Relaxed crystal structures

BaAl2Ti2O8 (P-3), relaxed in HSE06:
{"group": "P-3", "cell": {"a": 5.536, "c": 8.015}, "sites": [["Ba", "1a", 0, 0, 0], ["Al", "2d", "1/3", "2/3", 0.2804], ["Ti", "2d", "1/3", "2/3", 0.7147], ["O", "2d", "1/3", "2/3", 0.4966], ["O", "6g", 0.0054, 0.4121, 0.2029]]}

Ga2Al2GeO8 (C2/m), relaxed in HSE06:
{"group": "C2/m", "cell": {"a": 11.933, "b": 2.942, "c": 9.273, "beta": 125.05}, "sites": [["Ga", "4i", 0.4606, 0, 0.2842], ["Al", "4i", 0.244, 0, 0.6365], ["Ge", "2a", 0, 0, 0], ["O", "4i", 0.1152, 0, 0.6902], ["O", "4i", 0.1599, 0, 0.2222], ["O", "4i", 0.3515, 0, 0.5365], ["O", "4i", 0.4356, 0, 0.0691]]}

NaAlTi3O8 (Cm), relaxed in HSE06:
{"group": "Cm", "cell": {"a": 12.097, "b": 3.756, "c": 6.417, "beta": 108.05}, "sites": [["Na", "2a", 0, 0, 0], ["Al", "2a", 0.3134, 0, 0.7472], ["Ti", "2a", 0.4129, 0, 0.3328], ["Ti", "2a", 0.6196, 0, 0.7547], ["Ti", "2a", 0.7181, 0, 0.3503], ["O", "2a", 0.1578, 0, 0.7631], ["O", "2a", 0.2539, 0, 0.4106], ["O", "2a", 0.3859, 0, 0.0461], ["O", "2a", 0.461, 0, 0.696], ["O", "2a", 0.5746, 0, 0.4217], ["O", "2a", 0.6449, 0, 0.0647], ["O", "2a", 0.7852, 0, 0.7078], ["O", "2a", 0.8786, 0, 0.3441]]}

KAlSi3O8 (P-1), relaxed in HSE06:
{"group": "P-1", "cell": {"a": 7.26, "b": 7.653, "c": 7.962, "alpha": 112.74, "beta": 104.34, "gamma": 103.41}, "sites": [["K", "2i", 0.1371, 0.2927, 0.2748], ["Al", "2i", 0.2177, 0.825, 0.2007], ["Si", "2i", 0.2334, 0.1932, 0.8307], ["Si", "2i", 0.3415, 0.5951, 0.8353], ["Si", "2i", 0.353, 0.8239, 0.5942], ["O", "2i", 0.0182, 0.145, 0.8544], ["O", "2i", 0.2238, 0.6784, 0.9734], ["O", "2i", 0.2454, 0.981, 0.691], ["O", "2i", 0.2535, 0.7196, 0.3592], ["O", "2i", 0.2709, 0.3482, 0.7382], ["O", "2i", 0.2867, 0.6365, 0.6467], ["O", "2i", 0.4036, 0.0688, 0.3138], ["O", "2i", 0.4113, 0.3014, 0.0496]]}
